Relaxed structures from a DFT study of F at the Σ5 (210)[001] symmetric tilt grain boundary in fcc Rh

They can include metastable forms and reference structures, such as a clean host or a free molecule. Learned potentials proposed many of the starting structures, and made any amorphous part.

A periodic cell (FRh149), relaxed in r2SCAN with the first 25 atoms held:
150
Lattice="9.5015 -4.2492 0 0 8.4984 0 0 0 26.248" pbc="T T T"
Rh 6.651 -1.635 1.146
Rh 0.95 2.614 1.146
Rh 4.751 2.614 1.146
Rh 8.551 2.614 1.146
Rh 2.85 6.863 1.146
Rh 8.551 -3.368 1.787
Rh 2.85 0.881 1.787
Rh 6.651 0.881 1.787
Rh 0.95 5.13 1.787
Rh 4.751 5.13 1.787
Rh 8.551 -3.421 24.378
Rh 2.85 0.828 24.378
Rh 6.651 0.828 24.378
Rh 0.95 5.077 24.378
Rh 4.751 5.077 24.378
Rh 6.651 -1.704 25.025
Rh 0.95 2.545 25.025
Rh 4.751 2.545 25.025
Rh 8.551 2.545 25.025
Rh 2.85 6.794 25.025
Rh 0.95 0.021 26.214
Rh 4.751 0.021 26.214
Rh 8.551 0.021 26.214
Rh 2.85 4.27 26.214
Rh 6.651 4.27 26.214
Rh 4.751 -0.82 2.693
Rh 8.551 -0.821 2.69
Rh 2.851 3.429 2.693
Rh 6.652 3.429 2.692
Rh 0.95 7.677 2.693
Rh 6.652 -2.544 3.578
Rh 0.949 1.705 3.578
Rh 4.751 1.705 3.577
Rh 8.551 1.702 3.585
Rh 2.851 5.954 3.577
Rh 2.85 0.019 4.375
Rh 6.649 0.019 4.376
Rh 0.951 4.268 4.375
Rh 4.751 4.269 4.374
Rh 8.551 4.27 4.378
Rh 4.752 -1.686 5.245
Rh 2.848 2.564 5.245
Rh 6.646 2.561 5.247
Rh 0.954 6.809 5.246
Rh 8.552 -1.685 5.251
Rh 0.95 0.863 6.127
Rh 4.744 0.863 6.132
Rh 8.551 0.867 6.117
Rh 2.857 5.113 6.134
Rh 6.654 5.113 6.127
Rh 2.85 -0.83 6.908
Rh 6.653 -0.827 6.917
Rh 0.949 3.424 6.918
Rh 4.75 3.42 6.907
Rh 8.552 3.42 6.911
Rh 8.554 -2.521 7.802
Rh 2.848 1.722 7.792
Rh 6.649 1.717 7.79
Rh 0.955 5.965 7.795
Rh 4.751 5.97 7.792
Rh 0.957 0.011 8.66
Rh 4.741 0.01 8.665
Rh 8.551 0.011 8.677
Rh 2.854 4.256 8.664
Rh 6.649 4.262 8.661
Rh 6.659 -1.661 9.456
Rh 0.93 2.591 9.472
Rh 4.749 2.58 9.458
Rh 8.554 2.559 9.456
Rh 2.853 6.823 9.461
Rh 8.563 -3.413 10.316
Rh 6.661 0.861 10.327
Rh 2.847 0.856 10.355
Rh 0.93 5.087 10.351
Rh 4.76 5.108 10.357
Rh 4.774 -0.839 11.247
Rh 6.655 3.391 11.244
Rh 2.831 3.411 11.251
Rh 0.948 7.645 11.251
Rh 6.694 -2.594 11.864
Rh 0.933 1.673 11.868
Rh 4.746 1.695 11.888
Rh 8.557 1.653 11.876
Rh 2.856 5.939 11.89
F 8.225 -1.092 12.144
Rh 2.842 0.017 13.069
Rh 8.557 4.198 13.075
Rh 1.002 4.316 13.123
Rh 4.776 4.265 13.064
Rh 6.599 0.121 13.155
Rh 0.942 1.704 14.246
Rh 6.632 -2.57 14.259
Rh 4.767 1.661 14.271
Rh 8.557 1.669 14.259
Rh 2.845 5.92 14.265
Rh 4.725 -0.857 14.915
Rh 2.867 3.396 14.909
Rh 6.657 3.401 14.899
Rh 0.949 7.66 14.895
Rh 8.552 -0.85 14.961
Rh 8.55 -3.4 15.802
Rh 2.847 0.858 15.811
Rh 6.654 0.855 15.835
Rh 0.948 5.105 15.825
Rh 4.748 5.101 15.821
Rh 6.647 -1.681 16.702
Rh 0.951 2.569 16.7
Rh 4.751 2.57 16.699
Rh 8.554 2.572 16.703
Rh 2.847 6.821 16.702
Rh 0.95 0.002 17.493
Rh 4.746 0.003 17.502
Rh 8.551 0.003 17.51
Rh 6.654 4.249 17.495
Rh 2.854 4.251 17.499
Rh 8.552 -2.549 18.367
Rh 2.847 1.705 18.368
Rh 6.651 1.705 18.375
Rh 0.951 5.954 18.374
Rh 4.751 5.953 18.37
Rh 4.752 3.395 19.25
Rh 2.849 -0.853 19.25
Rh 6.648 -0.853 19.253
Rh 0.951 3.397 19.253
Rh 8.551 3.395 19.25
Rh 0.95 0.832 20.033
Rh 4.75 0.832 20.037
Rh 8.551 0.831 20.039
Rh 2.851 5.08 20.036
Rh 6.651 5.081 20.033
Rh 4.75 -1.723 20.919
Rh 8.551 -1.724 20.919
Rh 2.851 2.526 20.919
Rh 6.652 2.528 20.922
Rh 0.95 6.777 20.922
Rh 2.85 -0.024 21.788
Rh 6.651 -0.024 21.789
Rh 0.949 4.226 21.789
Rh 4.751 4.225 21.789
Rh 8.551 4.226 21.788
Rh 6.651 -2.592 22.584
Rh 0.95 1.657 22.584
Rh 4.751 1.657 22.584
Rh 8.552 1.659 22.587
Rh 2.851 5.907 22.584
Rh 4.751 -0.867 23.475
Rh 8.551 -0.868 23.474
Rh 2.851 3.381 23.474
Rh 6.651 3.382 23.475
Rh 0.951 7.631 23.475

A periodic cell (FRh149), relaxed in r2SCAN with the first 25 atoms held:
150
Lattice="9.5015 -4.2492 0 0 8.4984 0 0 0 26.248" pbc="T T T"
Rh 6.651 -1.635 1.146
Rh 0.95 2.614 1.146
Rh 4.751 2.614 1.146
Rh 8.551 2.614 1.146
Rh 2.85 6.863 1.146
Rh 8.551 -3.368 1.787
Rh 2.85 0.881 1.787
Rh 6.651 0.881 1.787
Rh 0.95 5.13 1.787
Rh 4.751 5.13 1.787
Rh 8.551 -3.421 24.378
Rh 2.85 0.828 24.378
Rh 6.651 0.828 24.378
Rh 0.95 5.077 24.378
Rh 4.751 5.077 24.378
Rh 6.651 -1.704 25.025
Rh 0.95 2.545 25.025
Rh 4.751 2.545 25.025
Rh 8.551 2.545 25.025
Rh 2.85 6.794 25.025
Rh 0.95 0.021 26.214
Rh 4.751 0.021 26.214
Rh 8.551 0.021 26.214
Rh 2.85 4.27 26.214
Rh 6.651 4.27 26.214
Rh 4.748 -0.814 2.695
Rh 8.549 -0.817 2.7
Rh 2.849 3.433 2.7
Rh 6.649 3.434 2.696
Rh 0.948 7.684 2.695
Rh 6.646 -2.534 3.583
Rh 0.945 1.715 3.585
Rh 4.746 1.715 3.584
Rh 8.545 1.713 3.583
Rh 2.846 5.963 3.584
Rh 2.844 0.032 4.383
Rh 6.644 0.03 4.387
Rh 0.943 4.279 4.388
Rh 4.746 4.28 4.386
Rh 8.545 4.281 4.383
Rh 4.741 -1.671 5.253
Rh 8.544 -1.673 5.261
Rh 2.842 2.577 5.261
Rh 6.644 2.577 5.254
Rh 0.942 6.827 5.251
Rh 0.942 0.883 6.139
Rh 4.738 0.886 6.138
Rh 8.543 0.881 6.137
Rh 2.839 5.131 6.137
Rh 6.644 5.135 6.137
Rh 2.838 -0.803 6.92
Rh 6.637 -0.802 6.927
Rh 0.939 3.438 6.946
Rh 4.741 3.445 6.925
Rh 8.543 3.447 6.921
Rh 8.547 -2.503 7.819
Rh 2.835 1.748 7.821
Rh 6.641 1.752 7.804
Rh 0.939 6 7.802
Rh 4.738 5.998 7.8
Rh 8.541 0.044 8.679
Rh 0.939 0.051 8.689
Rh 4.729 0.053 8.678
Rh 2.831 4.293 8.677
Rh 6.645 4.299 8.673
Rh 6.637 -1.638 9.466
Rh 0.937 2.595 9.538
Rh 4.735 2.616 9.476
Rh 8.54 2.622 9.466
Rh 2.832 6.869 9.464
Rh 6.638 0.893 10.348
Rh 0.934 5.141 10.35
Rh 4.736 5.139 10.345
Rh 8.559 -3.357 10.402
Rh 2.814 0.888 10.404
Rh 4.751 -0.816 11.247
Rh 8.511 -0.796 11.271
Rh 2.835 3.435 11.277
Rh 6.629 3.439 11.255
Rh 0.931 7.707 11.295
Rh 6.622 -2.525 11.908
Rh 4.734 1.716 11.911
Rh 8.525 1.735 11.899
Rh 2.841 5.969 11.89
Rh 0.858 1.771 12.06
Rh 2.922 -0.109 13.046
Rh 0.904 4.402 13.014
Rh 6.643 -0.01 13.091
Rh 4.755 4.239 13.075
Rh 8.53 4.221 13.082
F 1.647 1.833 13.993
Rh 6.684 -2.614 14.274
Rh 4.781 1.632 14.281
Rh 8.552 1.653 14.276
Rh 2.874 5.904 14.267
Rh 4.774 -0.888 14.908
Rh 8.554 -0.879 14.904
Rh 2.919 3.388 14.927
Rh 6.667 3.38 14.901
Rh 0.956 7.61 14.918
Rh 8.614 -3.42 15.747
Rh 2.873 0.796 15.825
Rh 6.67 0.811 15.819
Rh 0.96 5.049 15.795
Rh 4.749 5.049 15.807
Rh 6.664 -1.717 16.694
Rh 0.957 2.54 16.668
Rh 4.785 2.531 16.708
Rh 8.567 2.55 16.692
Rh 2.853 6.79 16.695
Rh 0.955 -0.013 17.465
Rh 4.755 -0.024 17.5
Rh 8.569 -0.027 17.485
Rh 2.862 4.222 17.494
Rh 6.673 4.233 17.494
Rh 8.569 -2.57 18.342
Rh 2.858 1.678 18.357
Rh 6.669 1.679 18.37
Rh 0.957 5.928 18.365
Rh 4.76 5.929 18.364
Rh 2.855 -0.875 19.245
Rh 6.651 -0.872 19.23
Rh 0.963 3.373 19.229
Rh 4.773 3.382 19.236
Rh 8.561 3.377 19.242
Rh 0.958 0.816 20.024
Rh 4.758 0.817 20.035
Rh 8.558 0.81 20.028
Rh 2.862 5.063 20.029
Rh 6.666 5.07 20.03
Rh 4.756 -1.738 20.915
Rh 8.559 -1.738 20.91
Rh 2.863 2.511 20.907
Rh 6.661 2.514 20.918
Rh 0.956 6.762 20.913
Rh 2.855 -0.034 21.783
Rh 6.656 -0.035 21.781
Rh 0.958 4.209 21.768
Rh 4.757 4.215 21.783
Rh 8.558 4.217 21.783
Rh 6.655 -2.598 22.58
Rh 0.956 1.648 22.582
Rh 8.557 1.648 22.581
Rh 4.755 1.651 22.581
Rh 2.855 5.898 22.581
Rh 4.753 -0.873 23.471
Rh 8.555 -0.874 23.466
Rh 2.852 3.375 23.469
Rh 6.654 3.377 23.471
Rh 0.953 7.624 23.471

A slab (FRh150, net moment 6.5 μB), relaxed in r2SCAN with the first 25 atoms held:
151
Lattice="9.5015 -4.2492 0 0 8.4984 0 0 0 37.74" pbc="T T F"
Rh 8.548 -3.457 17.471
Rh 2.847 0.792 17.471
Rh 6.647 0.792 17.471
Rh 0.946 5.041 17.471
Rh 4.747 5.041 17.471
Rh 6.647 -1.758 18.122
Rh 0.947 2.491 18.122
Rh 4.747 2.491 18.122
Rh 8.548 2.491 18.122
Rh 2.847 6.74 18.122
Rh 0.947 0.028 19.313
Rh 4.747 0.028 19.313
Rh 8.548 0.028 19.313
Rh 2.847 4.278 19.313
Rh 6.647 4.278 19.313
Rh 6.647 -1.56 20.485
Rh 0.947 2.688 20.485
Rh 4.747 2.688 20.485
Rh 8.548 2.688 20.485
Rh 2.847 6.938 20.485
Rh 8.548 -3.306 21.118
Rh 2.847 0.943 21.118
Rh 6.647 0.943 21.118
Rh 0.946 5.192 21.118
Rh 4.747 5.192 21.118
F 8.546 -0.026 5.252
Rh 2.839 -0.075 6.489
Rh 6.743 -0.099 6.46
Rh 0.847 4.149 6.461
Rh 4.751 4.175 6.489
Rh 8.546 4.197 6.502
Rh 2.841 5.865 7.25
Rh 6.652 -2.645 7.268
Rh 0.938 1.604 7.268
Rh 4.75 1.615 7.25
Rh 8.546 1.658 7.303
Rh 2.807 3.311 7.95
Rh 4.782 -0.938 7.95
Rh 6.635 3.302 8.019
Rh 0.954 7.551 8.018
Rh 8.545 -0.952 8.092
Rh 8.546 -3.474 8.938
Rh 2.854 0.793 8.914
Rh 6.632 0.785 8.929
Rh 0.959 5.035 8.929
Rh 4.736 5.042 8.915
Rh 6.641 -1.753 9.777
Rh 0.949 2.496 9.777
Rh 4.749 2.496 9.773
Rh 8.546 2.488 9.765
Rh 2.842 6.746 9.773
Rh 0.951 -0.067 10.598
Rh 4.742 -0.074 10.584
Rh 8.547 -0.069 10.61
Rh 2.849 4.176 10.584
Rh 6.64 4.182 10.598
Rh 8.546 -2.624 11.464
Rh 2.851 1.626 11.457
Rh 6.646 1.629 11.466
Rh 0.945 5.878 11.466
Rh 4.74 5.875 11.457
Rh 2.85 -0.93 12.313
Rh 6.646 -0.932 12.319
Rh 0.947 3.317 12.319
Rh 4.742 3.32 12.313
Rh 8.547 3.321 12.313
Rh 0.946 0.76 13.126
Rh 4.748 0.759 13.125
Rh 8.547 0.764 13.125
Rh 2.844 5.008 13.125
Rh 6.647 5.009 13.126
Rh 4.746 -1.781 14.017
Rh 8.547 -1.78 14.02
Rh 2.846 2.468 14.018
Rh 6.649 2.469 14.016
Rh 0.943 6.718 14.016
Rh 2.847 -0.082 14.87
Rh 6.648 -0.082 14.872
Rh 0.947 4.167 14.872
Rh 4.747 4.167 14.87
Rh 8.548 4.169 14.879
Rh 6.646 -2.647 15.67
Rh 0.946 1.602 15.67
Rh 4.748 1.601 15.669
Rh 8.547 1.602 15.672
Rh 2.845 5.85 15.669
Rh 4.746 -0.913 16.567
Rh 8.548 -0.912 16.568
Rh 2.848 3.337 16.567
Rh 6.647 3.337 16.567
Rh 0.948 7.586 16.567
Rh 4.747 -0.757 22.038
Rh 8.548 -0.757 22.037
Rh 2.847 3.492 22.038
Rh 6.648 3.493 22.038
Rh 0.947 7.742 22.038
Rh 6.648 -2.474 22.91
Rh 0.947 1.775 22.91
Rh 4.747 1.776 22.91
Rh 8.548 1.775 22.91
Rh 2.847 6.025 22.91
Rh 2.847 0.09 23.712
Rh 6.648 0.09 23.712
Rh 0.947 4.339 23.712
Rh 4.747 4.339 23.712
Rh 8.548 4.339 23.712
Rh 4.747 -1.618 24.595
Rh 8.547 -1.617 24.595
Rh 2.846 2.632 24.595
Rh 6.647 2.632 24.595
Rh 0.946 6.881 24.595
Rh 0.947 0.937 25.454
Rh 4.747 0.937 25.454
Rh 8.548 0.937 25.454
Rh 2.847 5.186 25.454
Rh 6.648 5.186 25.454
Rh 2.846 -0.751 26.271
Rh 6.647 -0.751 26.271
Rh 0.946 3.498 26.271
Rh 4.746 3.498 26.271
Rh 8.547 3.498 26.271
Rh 8.547 -2.446 27.142
Rh 2.846 1.803 27.142
Rh 6.647 1.803 27.142
Rh 0.946 6.052 27.142
Rh 4.747 6.052 27.142
Rh 0.945 0.114 27.977
Rh 4.746 0.114 27.977
Rh 8.547 0.114 27.977
Rh 2.846 4.363 27.977
Rh 6.646 4.363 27.977
Rh 6.646 -1.592 28.814
Rh 0.946 2.657 28.814
Rh 4.746 2.657 28.814
Rh 8.547 2.657 28.814
Rh 2.846 6.907 28.814
Rh 8.546 -3.33 29.727
Rh 2.845 0.919 29.727
Rh 6.646 0.919 29.727
Rh 0.945 5.168 29.727
Rh 4.745 5.168 29.727
Rh 4.746 -0.763 30.489
Rh 8.547 -0.763 30.489
Rh 2.846 3.486 30.489
Rh 6.646 3.486 30.489
Rh 0.946 7.736 30.489
Rh 6.647 -2.456 31.247
Rh 0.946 1.793 31.247
Rh 4.747 1.793 31.247
Rh 8.547 1.793 31.247
Rh 2.846 6.042 31.247

A slab (FRh150, net moment 6 μB), relaxed in r2SCAN with the first 25 atoms held:
151
Lattice="9.5015 -4.2492 0 0 8.4984 0 0 0 37.74" pbc="T T F"
Rh 8.548 -3.457 17.471
Rh 2.847 0.792 17.471
Rh 6.647 0.792 17.471
Rh 0.946 5.041 17.471
Rh 4.747 5.041 17.471
Rh 6.647 -1.758 18.122
Rh 0.947 2.491 18.122
Rh 4.747 2.491 18.122
Rh 8.548 2.491 18.122
Rh 2.847 6.74 18.122
Rh 0.947 0.028 19.313
Rh 4.747 0.028 19.313
Rh 8.548 0.028 19.313
Rh 2.847 4.278 19.313
Rh 6.647 4.278 19.313
Rh 6.647 -1.56 20.485
Rh 0.947 2.688 20.485
Rh 4.747 2.688 20.485
Rh 8.548 2.688 20.485
Rh 2.847 6.938 20.485
Rh 8.548 -3.306 21.118
Rh 2.847 0.943 21.118
Rh 6.647 0.943 21.118
Rh 0.946 5.192 21.118
Rh 4.747 5.192 21.118
Rh 2.845 -0.075 6.493
Rh 6.646 -0.075 6.493
Rh 0.945 4.174 6.493
Rh 4.746 4.174 6.493
Rh 8.546 4.174 6.493
Rh 6.646 -2.635 7.255
Rh 0.945 1.614 7.255
Rh 4.745 1.614 7.255
Rh 8.546 1.614 7.255
Rh 2.845 5.863 7.255
Rh 4.745 -0.954 8.011
Rh 8.545 -0.954 8.011
Rh 2.845 3.295 8.011
Rh 6.645 3.295 8.011
Rh 0.944 7.545 8.011
Rh 8.546 -3.464 8.923
Rh 2.845 0.785 8.923
Rh 6.646 0.785 8.923
Rh 0.945 5.035 8.923
Rh 4.745 5.035 8.923
Rh 6.646 -1.754 9.775
Rh 0.945 2.495 9.775
Rh 4.745 2.495 9.775
Rh 8.546 2.495 9.775
Rh 2.845 6.744 9.775
Rh 0.945 -0.071 10.594
Rh 4.746 -0.071 10.594
Rh 8.547 -0.071 10.594
Rh 2.846 4.179 10.594
Rh 6.646 4.179 10.594
Rh 8.546 -2.624 11.458
Rh 2.845 1.626 11.459
Rh 6.646 1.626 11.458
Rh 0.945 5.875 11.458
Rh 4.746 5.875 11.459
Rh 2.846 -0.931 12.316
Rh 6.647 -0.931 12.316
Rh 0.946 3.318 12.316
Rh 4.747 3.318 12.316
Rh 8.547 3.318 12.316
Rh 0.946 0.76 13.127
Rh 4.746 0.76 13.126
Rh 8.547 0.76 13.127
Rh 2.846 5.01 13.126
Rh 6.647 5.01 13.127
Rh 4.747 -1.781 14.017
Rh 8.547 -1.781 14.018
Rh 2.846 2.468 14.017
Rh 6.647 2.468 14.018
Rh 0.946 6.717 14.018
Rh 2.847 -0.083 14.872
Rh 6.648 -0.083 14.872
Rh 0.947 4.167 14.872
Rh 4.747 4.167 14.872
Rh 8.548 4.167 14.872
Rh 6.647 -2.648 15.67
Rh 0.946 1.601 15.671
Rh 4.746 1.601 15.671
Rh 8.547 1.601 15.67
Rh 2.846 5.85 15.671
Rh 4.747 -0.913 16.567
Rh 8.548 -0.912 16.567
Rh 2.847 3.337 16.567
Rh 6.648 3.337 16.567
Rh 0.947 7.586 16.567
Rh 4.748 -0.757 22.04
Rh 8.548 -0.756 22.035
Rh 2.847 3.492 22.039
Rh 6.647 3.493 22.038
Rh 0.947 7.742 22.038
Rh 6.648 -2.473 22.91
Rh 0.946 1.776 22.91
Rh 4.747 1.775 22.912
Rh 8.548 1.778 22.906
Rh 2.847 6.025 22.912
Rh 2.847 0.09 23.712
Rh 6.65 0.09 23.713
Rh 0.944 4.339 23.713
Rh 4.748 4.339 23.712
Rh 8.548 4.339 23.709
Rh 4.748 -1.619 24.597
Rh 8.547 -1.614 24.598
Rh 2.845 2.631 24.596
Rh 6.647 2.63 24.596
Rh 0.946 6.88 24.596
Rh 0.948 0.936 25.452
Rh 4.743 0.938 25.458
Rh 8.548 0.94 25.457
Rh 2.851 5.188 25.458
Rh 6.646 5.185 25.452
Rh 2.851 -0.752 26.273
Rh 6.646 -0.749 26.263
Rh 0.946 3.5 26.263
Rh 4.741 3.498 26.273
Rh 8.547 3.497 26.266
Rh 8.547 -2.444 27.126
Rh 6.641 1.806 27.138
Rh 0.952 6.056 27.139
Rh 2.85 1.799 27.153
Rh 4.743 6.048 27.153
Rh 0.95 0.114 27.975
Rh 4.749 0.114 27.981
Rh 8.547 0.108 27.984
Rh 2.842 4.364 27.981
Rh 6.642 4.363 27.976
Rh 6.634 -1.592 28.808
Rh 8.546 2.647 28.799
Rh 0.958 2.658 28.808
Rh 4.737 2.665 28.823
Rh 2.855 6.914 28.823
Rh 8.546 -3.327 29.646
Rh 6.635 0.925 29.72
Rh 0.955 5.175 29.721
Rh 2.808 0.934 29.789
Rh 4.783 5.183 29.788
Rh 8.546 -0.72 30.441
Rh 4.751 -0.763 30.494
Rh 2.84 3.487 30.494
Rh 6.654 3.476 30.476
Rh 0.938 7.726 30.476
Rh 8.547 1.817 31.239
Rh 6.747 -2.478 31.282
Rh 0.845 1.77 31.281
Rh 4.752 1.793 31.252
Rh 2.84 6.043 31.252
F 8.547 -2.439 32.493

A slab (FRh150, net moment 6.1 μB), relaxed in r2SCAN with the first 25 atoms held:
151
Lattice="9.5015 -4.2492 0 0 8.4984 0 0 0 37.74" pbc="T T F"
Rh 8.548 -3.457 17.471
Rh 2.847 0.792 17.471
Rh 6.647 0.792 17.471
Rh 0.946 5.041 17.471
Rh 4.747 5.041 17.471
Rh 6.647 -1.758 18.122
Rh 0.947 2.491 18.122
Rh 4.747 2.491 18.122
Rh 8.548 2.491 18.122
Rh 2.847 6.74 18.122
Rh 0.947 0.028 19.313
Rh 4.747 0.028 19.313
Rh 8.548 0.028 19.313
Rh 2.847 4.278 19.313
Rh 6.647 4.278 19.313
Rh 6.647 -1.56 20.485
Rh 0.947 2.688 20.485
Rh 4.747 2.688 20.485
Rh 8.548 2.688 20.485
Rh 2.847 6.938 20.485
Rh 8.548 -3.306 21.118
Rh 2.847 0.943 21.118
Rh 6.647 0.943 21.118
Rh 0.946 5.192 21.118
Rh 4.747 5.192 21.118
Rh 2.845 -0.075 6.493
Rh 6.646 -0.075 6.493
Rh 0.945 4.174 6.493
Rh 4.746 4.174 6.493
Rh 8.546 4.174 6.493
Rh 6.646 -2.635 7.255
Rh 0.945 1.614 7.255
Rh 4.745 1.614 7.255
Rh 8.546 1.614 7.255
Rh 2.845 5.863 7.255
Rh 4.745 -0.954 8.011
Rh 8.545 -0.954 8.011
Rh 2.845 3.295 8.011
Rh 6.645 3.295 8.011
Rh 0.944 7.545 8.011
Rh 8.546 -3.464 8.923
Rh 2.845 0.785 8.923
Rh 6.646 0.785 8.923
Rh 0.945 5.035 8.923
Rh 4.745 5.035 8.923
Rh 6.646 -1.754 9.775
Rh 0.945 2.495 9.775
Rh 4.746 2.495 9.775
Rh 8.546 2.495 9.775
Rh 2.845 6.744 9.775
Rh 0.945 -0.071 10.594
Rh 4.746 -0.071 10.594
Rh 8.547 -0.071 10.594
Rh 2.846 4.179 10.594
Rh 6.646 4.179 10.594
Rh 8.546 -2.624 11.458
Rh 2.845 1.626 11.459
Rh 6.646 1.626 11.458
Rh 0.945 5.875 11.458
Rh 4.746 5.875 11.459
Rh 2.846 -0.931 12.316
Rh 6.647 -0.931 12.316
Rh 0.946 3.318 12.316
Rh 4.747 3.318 12.316
Rh 8.547 3.318 12.316
Rh 0.946 0.76 13.127
Rh 4.746 0.76 13.126
Rh 8.547 0.76 13.127
Rh 2.846 5.01 13.126
Rh 6.647 5.01 13.127
Rh 4.747 -1.781 14.017
Rh 8.547 -1.781 14.018
Rh 2.846 2.468 14.017
Rh 6.647 2.468 14.018
Rh 0.946 6.717 14.018
Rh 2.847 -0.083 14.872
Rh 6.648 -0.083 14.872
Rh 0.947 4.167 14.872
Rh 4.747 4.167 14.872
Rh 8.548 4.167 14.872
Rh 6.647 -2.648 15.67
Rh 0.946 1.601 15.671
Rh 4.746 1.601 15.671
Rh 8.547 1.601 15.67
Rh 2.846 5.85 15.67
Rh 4.747 -0.913 16.567
Rh 8.548 -0.912 16.567
Rh 2.847 3.337 16.567
Rh 6.648 3.337 16.567
Rh 0.947 7.586 16.567
Rh 4.748 -0.757 22.04
Rh 8.548 -0.756 22.036
Rh 2.847 3.492 22.039
Rh 6.647 3.493 22.038
Rh 0.947 7.742 22.038
Rh 6.648 -2.473 22.91
Rh 0.946 1.776 22.91
Rh 4.747 1.775 22.912
Rh 8.548 1.778 22.906
Rh 2.847 6.025 22.912
Rh 2.847 0.09 23.712
Rh 6.65 0.09 23.713
Rh 0.944 4.34 23.713
Rh 4.748 4.339 23.712
Rh 8.548 4.339 23.709
Rh 4.748 -1.619 24.597
Rh 8.547 -1.614 24.598
Rh 2.845 2.631 24.597
Rh 6.647 2.631 24.596
Rh 0.946 6.88 24.596
Rh 0.948 0.936 25.452
Rh 4.743 0.938 25.458
Rh 8.548 0.94 25.458
Rh 2.851 5.188 25.458
Rh 6.646 5.185 25.452
Rh 2.851 -0.751 26.273
Rh 6.646 -0.749 26.263
Rh 0.946 3.5 26.263
Rh 4.741 3.498 26.272
Rh 8.547 3.497 26.266
Rh 8.547 -2.444 27.126
Rh 6.64 1.806 27.138
Rh 0.952 6.056 27.139
Rh 2.85 1.799 27.153
Rh 4.743 6.048 27.153
Rh 0.95 0.114 27.975
Rh 4.749 0.114 27.981
Rh 8.547 0.107 27.985
Rh 2.842 4.364 27.981
Rh 6.642 4.363 27.976
Rh 6.634 -1.592 28.808
Rh 8.546 2.647 28.799
Rh 0.958 2.658 28.808
Rh 4.737 2.665 28.823
Rh 2.855 6.914 28.824
Rh 8.546 -3.328 29.647
Rh 6.636 0.926 29.72
Rh 0.955 5.175 29.721
Rh 2.808 0.934 29.788
Rh 4.783 5.183 29.788
Rh 8.547 -0.72 30.441
Rh 4.751 -0.762 30.494
Rh 2.841 3.488 30.495
Rh 6.653 3.477 30.477
Rh 0.938 7.726 30.476
Rh 8.547 1.816 31.239
Rh 6.746 -2.478 31.281
Rh 0.846 1.77 31.281
Rh 4.752 1.793 31.252
Rh 2.84 6.043 31.252
F 8.547 -2.43 32.491
